Relaxed structures from a DFT study of Re-Al divacancy in Re2Al (I4/mmm)

They can include metastable forms and reference structures, such as a clean host or a free molecule. Learned potentials proposed many of the starting structures, and made any amorphous part.

A periodic cell (Al31Re63), relaxed in r2SCAN:
94
Lattice="0 -11.9363 0 -11.9363 0 0 -5.9681 -5.9681 -9.5668" pbc="T T T"
Al -14.923 -14.92 -9.558
Al -11.935 -14.922 -9.561
Al -14.923 -11.939 -9.557
Al -11.935 -11.937 -9.56
Al -11.924 -8.956 -9.561
Al -11.924 -5.965 -9.561
Re -16.409 -16.423 -7.95
Re -7.45 -16.424 -7.964
Re -7.459 -13.429 -7.957
Re -16.409 -10.435 -7.95
Re -7.45 -10.434 -7.964
Re -13.439 -7.461 -7.96
Re -7.444 -7.461 -7.961
Re -13.436 -16.419 -7.937
Re -10.449 -16.407 -7.936
Re -16.411 -13.429 -7.922
Re -13.429 -13.429 -7.897
Re -10.447 -13.429 -7.938
Re -10.449 -10.451 -7.936
Re -13.436 -10.439 -7.937
Re -16.414 -7.461 -7.868
Re -10.441 -7.46 -7.94
Re -14.918 -14.925 -6.398
Re -11.937 -14.908 -6.396
Re -8.946 -14.918 -6.413
Re -5.976 -14.927 -6.409
Re -14.918 -11.933 -6.398
Re -11.937 -11.95 -6.396
Re -8.946 -11.94 -6.413
Re -5.976 -11.931 -6.408
Re -14.908 -8.96 -6.388
Re -8.943 -8.955 -6.409
Re -5.981 -8.966 -6.391
Re -11.941 -8.949 -6.405
Re -14.908 -5.962 -6.388
Re -11.941 -5.972 -6.405
Re -8.944 -5.966 -6.409
Re -5.981 -5.955 -6.391
Al -10.446 -13.429 -4.771
Al -7.464 -13.429 -4.791
Al -4.464 -13.429 -4.791
Al -13.402 -10.486 -4.77
Al -10.442 -10.458 -4.784
Al -7.484 -10.47 -4.766
Al -4.478 -10.441 -4.785
Al -13.432 -7.461 -4.786
Al -10.438 -7.461 -4.785
Al -7.454 -7.461 -4.786
Al -4.479 -7.461 -4.776
Al -10.443 -4.463 -4.784
Al -7.484 -4.452 -4.765
Al -4.479 -4.481 -4.785
Al -13.402 -4.436 -4.77
Re -5.972 -11.93 -3.165
Re -2.98 -11.941 -3.189
Re -5.979 -8.96 -3.157
Re -2.972 -8.957 -3.164
Re -11.942 -8.945 -3.167
Re -8.94 -8.949 -3.161
Re -11.942 -5.977 -3.167
Re -8.94 -5.972 -3.161
Re -5.979 -5.961 -3.157
Re -2.973 -5.965 -3.163
Re -5.972 -2.992 -3.164
Re -2.981 -2.981 -3.188
Re -11.916 -11.998 -3.142
Re -8.971 -11.976 -3.11
Re -11.916 -2.924 -3.141
Re -8.972 -2.946 -3.109
Re -10.449 -10.432 -1.675
Re -10.449 -4.49 -1.675
Re -1.529 -1.493 -1.697
Re -4.468 -10.455 -1.637
Re -1.488 -10.456 -1.625
Re -7.46 -10.447 -1.592
Re -10.441 -7.461 -1.617
Re -7.462 -7.461 -1.609
Re -4.475 -7.461 -1.624
Re -1.487 -7.461 -1.617
Re -7.46 -4.475 -1.591
Re -4.468 -4.467 -1.636
Re -1.488 -4.466 -1.625
Re -7.427 -1.492 -1.644
Re -4.472 -1.492 -1.641
Al -11.887 -2.93 -0.059
Al -11.887 -0.055 -0.059
Al -11.93 -8.956 -0.002
Al -2.985 -8.96 -0.005
Al -11.93 -5.966 -0.001
Al -2.985 -5.962 -0.005
Al -2.986 -2.983 -0.003
Al -9.006 -2.939 -0.044
Al -9.006 -0.047 -0.044
Al -2.986 -0.002 -0.003

A periodic cell (Al31Re63), relaxed in r2SCAN:
94
Lattice="0 -11.9363 0 -11.9363 0 0 -5.9681 -5.9681 -9.5668" pbc="T T T"
Al -17.885 -17.887 -9.553
Al -11.96 -17.882 -9.563
Al -11.967 -11.966 -9.553
Al -14.923 -11.943 -9.561
Al -14.921 -8.955 -9.562
Al -5.973 -8.956 -9.56
Al -8.947 -8.95 -9.562
Al -14.915 -14.916 -9.539
Al -17.877 -11.959 -9.54
Re -10.441 -16.424 -7.956
Re -7.465 -16.423 -7.954
Re -10.442 -13.421 -7.955
Re -10.453 -7.452 -7.953
Re -16.387 -16.383 -7.897
Re -13.453 -16.387 -7.899
Re -16.387 -13.451 -7.872
Re -13.465 -13.446 -7.878
Re -7.457 -13.415 -7.934
Re -10.452 -10.454 -7.949
Re -7.447 -10.454 -7.92
Re -16.421 -10.44 -7.891
Re -13.421 -10.441 -7.931
Re -16.423 -7.47 -7.929
Re -13.424 -7.472 -7.936
Re -7.446 -7.459 -7.929
Re -11.905 -14.924 -6.443
Re -8.955 -14.923 -6.411
Re -5.998 -14.927 -6.435
Re -14.922 -11.899 -6.419
Re -11.93 -11.937 -6.381
Re -8.96 -11.94 -6.401
Re -5.964 -11.938 -6.356
Re -14.925 -8.959 -6.385
Re -11.93 -8.954 -6.4
Re -8.96 -8.953 -6.41
Re -5.959 -8.957 -6.376
Re -14.92 -5.991 -6.444
Re -11.934 -5.969 -6.385
Re -8.955 -5.966 -6.405
Re -5.967 -5.961 -6.381
Al -13.473 -13.482 -4.832
Al -4.425 -13.472 -4.829
Al -10.439 -13.435 -4.78
Al -7.474 -13.438 -4.78
Al -13.44 -10.44 -4.78
Al -10.444 -10.445 -4.784
Al -7.455 -10.443 -4.785
Al -13.428 -7.464 -4.781
Al -10.443 -7.458 -4.784
Al -7.465 -7.458 -4.784
Al -4.47 -7.476 -4.781
Al -10.439 -4.476 -4.781
Al -7.47 -4.475 -4.781
Al -13.476 -4.425 -4.838
Al -4.422 -4.422 -4.837
Re -11.938 -11.946 -3.175
Re -8.96 -11.937 -3.168
Re -5.952 -11.943 -3.208
Re -2.99 -11.949 -3.206
Re -11.93 -8.953 -3.168
Re -8.96 -8.953 -3.172
Re -5.962 -8.96 -3.193
Re -2.99 -8.958 -3.176
Re -11.944 -5.959 -3.173
Re -8.955 -5.967 -3.164
Re -5.958 -5.953 -3.178
Re -2.982 -5.947 -3.184
Re -11.949 -2.988 -3.178
Re -8.955 -2.988 -3.152
Re -5.954 -2.992 -3.182
Re -2.982 -2.992 -3.086
Re -4.479 -10.454 -1.686
Re -7.457 -10.443 -1.652
Re -1.495 -10.452 -1.649
Re -10.442 -10.442 -1.625
Re -10.442 -7.462 -1.624
Re -7.456 -7.47 -1.647
Re -4.478 -7.458 -1.65
Re -1.496 -7.46 -1.641
Re -10.451 -4.48 -1.62
Re -7.455 -4.48 -1.622
Re -4.487 -4.491 -1.607
Re -1.477 -4.491 -1.602
Re -10.451 -1.493 -1.621
Re -7.447 -1.484 -1.645
Re -4.489 -1.476 -1.631
Re -1.485 -1.476 -1.623
Al -8.947 -11.933 -0.006
Al -2.985 -11.942 -0.015
Al -5.976 -8.954 -0.015
Al -2.987 -8.955 -0.015
Al -11.935 -8.948 -0.005
Al -2.978 -5.969 -0.004
Al -5.966 -2.981 -0.008

A periodic cell (Al31Re63), relaxed in r2SCAN:
94
Lattice="0 -11.9363 0 -11.9363 0 0 -5.9681 -5.9681 -9.5668" pbc="T T T"
Al -11.934 -14.917 -9.559
Al -14.915 -11.936 -9.559
Al -11.936 -11.937 -9.557
Al -17.86 -17.861 -9.536
Al -14.974 -17.851 -9.521
Al -17.85 -14.975 -9.521
Al -14.968 -14.97 -9.508
Re -7.459 -13.429 -7.973
Re -7.458 -10.444 -7.957
Re -13.428 -7.46 -7.973
Re -10.443 -7.459 -7.957
Re -7.46 -7.461 -7.981
Re -13.403 -16.407 -7.892
Re -10.452 -16.404 -7.93
Re -7.488 -16.415 -7.921
Re -16.406 -13.404 -7.892
Re -13.428 -13.429 -7.899
Re -10.447 -13.43 -7.928
Re -16.403 -10.453 -7.93
Re -13.429 -10.449 -7.928
Re -10.448 -10.449 -7.928
Re -16.414 -7.489 -7.921
Re -5.944 -14.954 -6.458
Re -14.953 -5.946 -6.458
Re -5.94 -5.942 -6.464
Re -14.956 -14.957 -6.447
Re -11.94 -14.905 -6.37
Re -8.949 -14.911 -6.404
Re -14.903 -11.941 -6.37
Re -11.944 -11.945 -6.385
Re -8.935 -11.944 -6.405
Re -5.98 -11.934 -6.403
Re -5.979 -8.954 -6.41
Re -14.91 -8.95 -6.404
Re -11.943 -8.936 -6.405
Re -8.941 -8.942 -6.411
Re -11.933 -5.982 -6.403
Re -8.953 -5.981 -6.41
Al -7.435 -13.455 -4.802
Al -10.452 -13.425 -4.78
Al -4.461 -13.436 -4.783
Al -13.424 -10.453 -4.78
Al -10.438 -10.439 -4.789
Al -7.464 -10.44 -4.782
Al -4.479 -10.438 -4.781
Al -10.438 -7.465 -4.782
Al -4.48 -7.454 -4.782
Al -13.453 -7.436 -4.802
Al -7.433 -7.435 -4.803
Al -13.435 -4.462 -4.783
Al -10.437 -4.481 -4.781
Al -7.452 -4.481 -4.782
Al -4.481 -4.483 -4.808
Re -11.954 -11.955 -3.199
Re -8.931 -11.95 -3.178
Re -5.981 -11.937 -3.161
Re -2.975 -11.936 -3.174
Re -11.949 -8.932 -3.178
Re -8.935 -8.937 -3.174
Re -5.977 -8.948 -3.157
Re -2.978 -8.942 -3.16
Re -11.936 -5.982 -3.161
Re -8.946 -5.979 -3.157
Re -5.967 -5.968 -3.154
Re -2.985 -5.973 -3.162
Re -11.935 -2.977 -3.174
Re -8.941 -2.98 -3.16
Re -5.971 -2.986 -3.162
Re -2.976 -2.977 -3.189
Re -10.452 -10.453 -1.722
Re -1.484 -1.486 -1.671
Re -7.473 -10.442 -1.597
Re -4.473 -10.448 -1.642
Re -1.479 -10.445 -1.627
Re -10.44 -7.475 -1.597
Re -7.468 -7.469 -1.6
Re -4.477 -7.459 -1.613
Re -1.483 -7.467 -1.607
Re -10.447 -4.474 -1.642
Re -7.458 -4.479 -1.613
Re -4.466 -4.467 -1.636
Re -1.491 -4.473 -1.642
Re -10.444 -1.48 -1.627
Re -7.466 -1.484 -1.607
Re -4.471 -1.492 -1.642
Al -5.959 -11.929 -0.004
Al -2.989 -11.936 -0.016
Al -2.995 -8.957 -0.005
Al -11.928 -5.96 -0.004
Al -2.99 -5.962 -0.002
Al -11.934 -2.99 -0.016
Al -8.956 -2.996 -0.005
Al -5.961 -2.991 -0.002
Al -2.983 -2.984 -0.013

A periodic cell (Al31Re63), relaxed in r2SCAN:
94
Lattice="0 -11.9363 0 -11.9363 0 0 -5.9681 -5.9681 -9.5668" pbc="T T T"
Al -17.883 -17.884 -9.562
Al -11.958 -11.958 -9.556
Al -8.954 -8.954 -9.561
Al -11.961 -17.871 -9.547
Al -14.92 -14.92 -9.55
Al -17.871 -11.961 -9.547
Re -7.466 -16.422 -7.953
Re -16.422 -7.466 -7.953
Re -7.452 -7.453 -7.95
Re -16.392 -16.392 -7.902
Re -13.462 -16.361 -7.88
Re -10.456 -16.407 -7.929
Re -16.361 -13.462 -7.88
Re -13.444 -13.444 -7.899
Re -10.45 -13.419 -7.934
Re -7.463 -13.422 -7.949
Re -16.406 -10.456 -7.929
Re -10.46 -10.46 -7.926
Re -7.45 -10.456 -7.944
Re -13.419 -10.45 -7.934
Re -13.422 -7.464 -7.949
Re -10.456 -7.45 -7.944
Re -11.928 -14.894 -6.417
Re -8.951 -14.917 -6.404
Re -5.995 -14.925 -6.439
Re -11.956 -11.956 -6.359
Re -14.894 -11.928 -6.418
Re -8.949 -11.943 -6.4
Re -5.965 -11.948 -6.381
Re -14.917 -8.951 -6.404
Re -8.951 -8.951 -6.414
Re -5.965 -8.954 -6.404
Re -11.942 -8.949 -6.4
Re -14.924 -5.995 -6.439
Re -11.948 -5.965 -6.381
Re -8.953 -5.965 -6.404
Re -5.968 -5.968 -6.383
Al -4.378 -13.494 -4.837
Al -10.459 -13.431 -4.774
Al -7.463 -13.434 -4.783
Al -13.431 -10.459 -4.774
Al -10.445 -10.445 -4.788
Al -7.459 -10.445 -4.788
Al -4.469 -10.446 -4.784
Al -13.434 -7.463 -4.783
Al -10.445 -7.459 -4.788
Al -7.461 -7.461 -4.788
Al -4.473 -7.465 -4.783
Al -10.446 -4.469 -4.784
Al -7.465 -4.473 -4.783
Al -13.494 -4.378 -4.838
Al -4.421 -4.421 -4.837
Re -2.98 -11.958 -3.185
Re -11.942 -11.942 -3.172
Re -8.945 -11.937 -3.169
Re -5.962 -11.949 -3.18
Re -8.952 -8.952 -3.174
Re -5.966 -8.954 -3.173
Re -11.937 -8.945 -3.169
Re -2.983 -8.949 -3.158
Re -11.949 -5.962 -3.18
Re -8.954 -5.966 -3.173
Re -5.957 -5.958 -3.179
Re -2.982 -5.957 -3.182
Re -11.958 -2.981 -3.185
Re -8.948 -2.983 -3.158
Re -5.957 -2.982 -3.182
Re -2.985 -2.985 -3.078
Re -1.48 -1.48 -1.653
Re -4.476 -10.455 -1.638
Re -10.443 -10.443 -1.641
Re -7.46 -10.441 -1.631
Re -1.49 -10.446 -1.638
Re -10.441 -7.46 -1.631
Re -7.461 -7.461 -1.644
Re -4.478 -7.453 -1.629
Re -1.491 -7.452 -1.624
Re -10.455 -4.476 -1.638
Re -7.453 -4.478 -1.629
Re -4.486 -4.486 -1.618
Re -1.479 -4.492 -1.618
Re -10.446 -1.49 -1.638
Re -7.452 -1.491 -1.624
Re -4.492 -1.479 -1.618
Al -8.952 -11.925 -0.007
Al -2.988 -11.938 -0.008
Al -11.925 -8.952 -0.007
Al -2.993 -8.954 -0.001
Al -5.974 -8.949 -0.007
Al -8.949 -5.974 -0.007
Al -2.99 -5.963 0
Al -11.938 -2.989 -0.008
Al -8.954 -2.993 -0.001
Al -5.962 -2.99 0

A periodic cell (Al31Re63), relaxed in r2SCAN:
94
Lattice="0 -11.9363 0 -11.9363 0 0 -5.9681 -5.9681 -9.5668" pbc="T T T"
Al -17.9 -11.933 -9.566
Al -8.954 -11.933 -9.566
Al -14.922 -8.956 -9.566
Al -11.932 -8.956 -9.566
Re -7.459 -16.426 -7.964
Re -7.459 -10.431 -7.963
Re -16.424 -7.46 -7.963
Re -10.43 -7.46 -7.964
Re -16.413 -16.415 -7.947
Re -13.427 -16.412 -7.939
Re -10.441 -16.415 -7.947
Re -16.41 -13.428 -7.939
Re -13.427 -13.428 -7.91
Re -10.444 -13.428 -7.939
Re -7.459 -13.428 -7.941
Re -16.413 -10.442 -7.947
Re -13.427 -10.445 -7.939
Re -10.441 -10.442 -7.947
Re -13.427 -7.46 -7.941
Re -7.459 -7.46 -7.859
Re -14.909 -14.911 -6.405
Re -11.945 -14.911 -6.405
Re -8.949 -14.925 -6.406
Re -5.969 -14.926 -6.406
Re -14.909 -11.947 -6.404
Re -11.945 -11.947 -6.404
Re -8.949 -11.932 -6.406
Re -5.968 -11.931 -6.406
Re -14.924 -8.95 -6.406
Re -11.93 -8.951 -6.406
Re -8.966 -8.967 -6.389
Re -5.952 -8.967 -6.389
Re -14.924 -5.97 -6.407
Re -11.93 -5.97 -6.406
Re -8.966 -5.953 -6.39
Re -5.952 -5.953 -6.39
Al -10.465 -13.429 -4.79
Al -7.459 -13.429 -4.79
Al -4.453 -13.429 -4.79
Al -13.427 -10.466 -4.79
Al -10.479 -10.48 -4.762
Al -4.439 -10.48 -4.762
Al -7.459 -10.441 -4.787
Al -13.427 -7.46 -4.79
Al -10.44 -7.46 -4.787
Al -7.459 -7.46 -4.779
Al -4.478 -7.46 -4.787
Al -13.427 -4.454 -4.79
Al -7.459 -4.479 -4.787
Al -10.479 -4.44 -4.762
Al -4.439 -4.44 -4.762
Re -8.944 -11.937 -3.164
Re -5.974 -11.937 -3.164
Re -8.961 -8.962 -3.165
Re -5.957 -8.962 -3.166
Re -11.935 -8.945 -3.164
Re -2.982 -8.945 -3.164
Re -11.935 -5.975 -3.164
Re -8.961 -5.958 -3.165
Re -5.957 -5.958 -3.165
Re -2.982 -5.975 -3.164
Re -8.944 -2.984 -3.164
Re -5.974 -2.984 -3.164
Re -12.01 -12.012 -3.127
Re -2.907 -12.013 -3.127
Re -12.011 -2.908 -3.127
Re -2.907 -2.908 -3.127
Re -1.491 -10.424 -1.665
Re -1.491 -4.496 -1.664
Re -10.423 -1.492 -1.664
Re -4.495 -1.492 -1.664
Re -10.455 -10.457 -1.627
Re -4.462 -10.456 -1.627
Re -7.459 -10.446 -1.621
Re -10.445 -7.46 -1.62
Re -7.459 -7.46 -1.629
Re -4.473 -7.46 -1.62
Re -1.491 -7.46 -1.612
Re -10.455 -4.464 -1.627
Re -7.459 -4.474 -1.62
Re -4.463 -4.464 -1.627
Re -7.459 -1.492 -1.612
Al -8.954 -11.933 0.001
Al -5.964 -11.933 0.001
Al -11.932 -8.955 0.001
Al -8.954 -8.956 -0.003
Al -5.963 -8.956 -0.003
Al -2.986 -8.955 0.001
Al -8.954 -5.965 -0.003
Al -5.963 -5.965 -0.003
Al -2.935 -2.936 -0.046
Al -0.047 -2.936 -0.046
Al -2.934 -0.048 -0.046
Al -0.047 -0.049 -0.046

A periodic cell (Al31Re63), relaxed in r2SCAN:
94
Lattice="0 -11.9363 0 -11.9363 0 0 -5.9681 -5.9681 -9.5668" pbc="T T T"
Al -8.957 -14.923 -9.561
Al -14.923 -8.957 -9.561
Re -13.455 -16.388 -7.95
Re -7.463 -16.419 -7.951
Re -16.388 -13.456 -7.95
Re -13.421 -13.421 -7.965
Re -7.466 -13.42 -7.955
Re -7.459 -10.447 -7.955
Re -16.419 -7.463 -7.951
Re -13.421 -7.466 -7.955
Re -10.447 -7.459 -7.955
Re -7.454 -7.454 -7.958
Re -16.371 -16.371 -7.935
Re -10.444 -16.414 -7.937
Re -10.443 -13.418 -7.936
Re -10.455 -10.455 -7.927
Re -16.414 -10.444 -7.937
Re -13.418 -10.443 -7.936
Re -11.935 -14.914 -6.435
Re -8.949 -14.918 -6.407
Re -5.979 -14.916 -6.441
Re -11.956 -11.956 -6.379
Re -14.914 -11.935 -6.435
Re -8.948 -11.936 -6.396
Re -5.976 -11.937 -6.403
Re -5.973 -8.95 -6.402
Re -14.919 -8.949 -6.407
Re -11.936 -8.947 -6.396
Re -8.95 -8.949 -6.411
Re -14.916 -5.978 -6.441
Re -11.937 -5.976 -6.403
Re -8.95 -5.973 -6.402
Re -5.966 -5.966 -6.402
Al -14.802 -14.802 -6.248
Al -10.464 -13.428 -4.785
Al -7.466 -13.421 -4.785
Al -4.532 -13.357 -4.754
Al -13.428 -10.464 -4.785
Al -10.442 -10.442 -4.781
Al -7.464 -10.438 -4.779
Al -4.48 -10.441 -4.786
Al -13.421 -7.466 -4.785
Al -10.437 -7.464 -4.779
Al -7.463 -7.463 -4.778
Al -4.485 -7.465 -4.786
Al -13.357 -4.532 -4.753
Al -10.441 -4.48 -4.786
Al -7.465 -4.485 -4.786
Al -4.52 -4.52 -4.775
Re -2.976 -2.976 -3.277
Re -11.935 -11.935 -3.16
Re -2.98 -11.944 -3.19
Re -2.985 -8.948 -3.167
Re -2.982 -5.97 -3.188
Re -11.944 -2.98 -3.189
Re -8.948 -2.985 -3.167
Re -5.97 -2.982 -3.188
Re -8.948 -11.933 -3.146
Re -5.989 -11.919 -3.135
Re -8.951 -8.951 -3.112
Re -5.973 -8.952 -3.142
Re -11.933 -8.948 -3.146
Re -11.919 -5.989 -3.135
Re -8.952 -5.973 -3.141
Re -5.98 -5.98 -3.139
Re -4.459 -4.458 -1.655
Re -1.502 -4.465 -1.652
Re -4.465 -1.501 -1.652
Re -1.502 -1.502 -1.69
Re -10.445 -10.445 -1.626
Re -7.474 -10.431 -1.598
Re -4.463 -10.449 -1.631
Re -1.499 -10.449 -1.639
Re -10.431 -7.474 -1.598
Re -7.468 -7.468 -1.605
Re -4.467 -7.457 -1.62
Re -1.501 -7.46 -1.619
Re -10.449 -4.463 -1.63
Re -7.457 -4.466 -1.62
Re -10.449 -1.499 -1.639
Re -7.46 -1.501 -1.619
Al -11.928 -11.928 -0.005
Al -8.962 -11.921 -0.006
Al -5.971 -11.927 0
Al -11.921 -8.961 -0.006
Al -5.975 -8.954 -0.001
Al -11.927 -5.971 0
Al -8.954 -5.975 -0.001
Al -5.963 -5.963 -0.005
Al -2.991 -5.948 -0.01
Al -5.948 -2.991 -0.009
Al -2.986 -2.986 -0.008
Al -0.016 -2.983 -0.017
Al -2.983 -0.015 -0.017

A periodic cell (Al31Re63), relaxed in r2SCAN:
94
Lattice="0 -11.9363 0 -11.9363 0 0 -5.9681 -5.9681 -9.5668" pbc="T T T"
Al -17.878 -14.922 -9.56
Al -8.945 -14.922 -9.551
Al -17.877 -11.94 -9.558
Al -14.914 -11.945 -9.551
Al -11.908 -8.954 -9.552
Al -8.94 -8.954 -9.564
Al -17.877 -5.968 -9.559
Al -14.914 -5.963 -9.551
Al -14.901 -14.922 -9.519
Al -11.924 -14.922 -9.546
Al -11.924 -11.945 -9.546
Al -14.918 -8.954 -9.547
Al -11.924 -5.963 -9.546
Re -16.372 -16.389 -7.876
Re -13.403 -16.416 -7.887
Re -10.435 -16.422 -7.909
Re -7.442 -16.426 -7.945
Re -16.372 -13.455 -7.876
Re -13.403 -13.428 -7.887
Re -10.435 -13.422 -7.909
Re -7.442 -13.418 -7.945
Re -16.401 -10.456 -7.92
Re -13.405 -10.454 -7.915
Re -10.441 -10.457 -7.915
Re -7.439 -10.45 -7.947
Re -16.401 -7.452 -7.92
Re -13.405 -7.454 -7.915
Re -10.441 -7.451 -7.915
Re -7.439 -7.458 -7.947
Re -11.893 -14.922 -6.38
Re -8.925 -14.922 -6.399
Re -5.979 -14.922 -6.41
Re -14.895 -11.936 -6.389
Re -8.928 -11.938 -6.389
Re -5.967 -11.935 -6.368
Re -14.905 -8.954 -6.392
Re -11.926 -8.954 -6.382
Re -8.931 -8.954 -6.404
Re -5.957 -8.954 -6.391
Re -14.895 -5.972 -6.389
Re -8.928 -5.971 -6.389
Re -5.967 -5.973 -6.368
Re -11.934 -11.948 -6.338
Re -11.934 -5.96 -6.338
Al -14.592 -14.922 -6.005
Al -10.423 -13.433 -4.77
Al -7.458 -13.427 -4.768
Al -4.498 -13.393 -4.752
Al -13.423 -10.453 -4.767
Al -10.421 -10.441 -4.774
Al -7.449 -10.44 -4.769
Al -4.463 -10.437 -4.769
Al -13.423 -7.455 -4.767
Al -10.421 -7.467 -4.774
Al -7.449 -7.468 -4.769
Al -4.463 -7.471 -4.769
Al -10.423 -4.475 -4.77
Al -7.458 -4.481 -4.768
Al -4.498 -4.515 -4.752
Re -11.928 -11.939 -3.171
Re -2.97 -11.948 -3.174
Re -11.92 -8.954 -3.155
Re -8.935 -8.954 -3.151
Re -11.928 -5.969 -3.171
Re -2.97 -5.96 -3.174
Re -11.952 -2.986 -3.225
Re -5.961 -2.986 -3.164
Re -2.971 -2.986 -3.228
Re -8.933 -11.935 -3.149
Re -5.966 -11.934 -3.139
Re -5.958 -8.954 -3.144
Re -2.973 -8.954 -3.145
Re -8.933 -5.973 -3.149
Re -5.966 -5.974 -3.139
Re -8.927 -2.986 -3.147
Re -1.481 -4.467 -1.691
Re -1.481 -1.505 -1.691
Re -4.459 -10.455 -1.616
Re -1.476 -10.453 -1.631
Re -10.432 -10.448 -1.62
Re -7.452 -10.441 -1.603
Re -10.432 -7.46 -1.62
Re -7.452 -7.467 -1.603
Re -4.459 -7.453 -1.616
Re -1.475 -7.455 -1.631
Re -10.448 -4.47 -1.65
Re -7.447 -4.477 -1.601
Re -4.456 -4.469 -1.636
Re -10.448 -1.501 -1.65
Re -7.447 -1.495 -1.601
Re -4.456 -1.502 -1.636
Al -2.972 -5.952 -0.002
Al -11.933 -2.986 -0.01
Al -2.972 -0.019 -0.002

A periodic cell (Al31Re63), relaxed in r2SCAN:
94
Lattice="0 -11.9363 0 -11.9363 0 0 -5.9681 -5.9681 -9.5668" pbc="T T T"
Al -17.901 -14.937 -9.565
Al -8.967 -14.935 -9.562
Al -8.949 -8.968 -9.561
Al -11.959 -17.888 -9.548
Al -14.916 -14.938 -9.546
Al -17.884 -11.977 -9.541
Al -11.955 -11.981 -9.549
Al -17.89 -5.966 -9.55
Re -10.441 -16.442 -7.955
Re -10.437 -13.422 -7.956
Re -13.416 -10.465 -7.955
Re -13.414 -7.472 -7.95
Re -16.375 -16.407 -7.899
Re -13.471 -16.422 -7.922
Re -7.484 -16.436 -7.939
Re -16.379 -13.46 -7.904
Re -13.466 -13.464 -7.919
Re -7.484 -13.433 -7.937
Re -16.425 -10.459 -7.945
Re -10.444 -10.467 -7.944
Re -7.456 -10.471 -7.929
Re -16.424 -7.481 -7.943
Re -10.454 -7.457 -7.936
Re -7.456 -7.471 -7.935
Re -11.959 -14.914 -6.465
Re -5.998 -14.938 -6.452
Re -8.984 -14.935 -6.378
Re -14.895 -11.957 -6.392
Re -8.971 -11.964 -6.376
Re -5.963 -11.958 -6.38
Re -11.931 -11.942 -6.373
Re -14.917 -8.975 -6.419
Re -11.937 -8.966 -6.406
Re -8.953 -8.966 -6.401
Re -5.969 -8.97 -6.396
Re -14.914 -6.002 -6.43
Re -11.945 -5.965 -6.354
Re -8.967 -5.974 -6.382
Re -5.971 -5.985 -6.388
Al -4.405 -13.524 -4.866
Re -13.428 -13.524 -4.785
Al -7.46 -13.449 -4.784
Al -7.46 -10.463 -4.784
Al -13.428 -10.421 -4.784
Al -10.44 -10.44 -4.782
Al -4.479 -10.44 -4.787
Al -13.428 -7.489 -4.784
Al -10.447 -7.483 -4.78
Al -7.46 -7.474 -4.784
Al -4.473 -7.483 -4.789
Al -7.46 -4.489 -4.784
Al -4.44 -4.455 -4.844
Al -13.428 -4.372 -4.784
Al -10.515 -13.524 -4.702
Al -10.479 -4.455 -4.724
Re -11.961 -11.957 -3.177
Re -8.956 -11.958 -3.189
Re -5.948 -11.964 -3.193
Re -2.988 -11.942 -3.196
Re -11.938 -8.975 -3.15
Re -8.95 -8.97 -3.172
Re -5.967 -8.966 -3.168
Re -2.982 -8.966 -3.163
Re -8.949 -5.985 -3.18
Re -5.952 -5.974 -3.187
Re -2.974 -5.965 -3.214
Re -5.935 -2.998 -3.191
Re -11.942 -6.002 -3.139
Re -8.921 -3.002 -3.116
Re -2.96 -2.978 -3.104
Re -10.48 -4.471 -1.67
Re -10.476 -1.524 -1.665
Re -10.431 -10.458 -1.624
Re -7.463 -10.471 -1.64
Re -4.476 -10.467 -1.625
Re -1.504 -10.465 -1.614
Re -10.431 -7.481 -1.626
Re -7.463 -7.471 -1.633
Re -4.465 -7.457 -1.632
Re -1.506 -7.472 -1.619
Re -7.436 -4.5 -1.63
Re -4.479 -4.506 -1.613
Re -1.448 -4.485 -1.646
Re -7.436 -1.497 -1.631
Re -4.483 -1.485 -1.613
Re -1.453 -1.527 -1.65
Al -5.97 -8.968 -0.007
Al -8.965 -5.966 -0.019
Al -2.961 -5.952 -0.02
Al -11.94 -3.001 -0.023
Al -8.955 -3.001 -0.004
Al -5.952 -2.998 -0.007
Al -8.971 -0.041 -0.027
Al -2.964 -0.045 -0.019
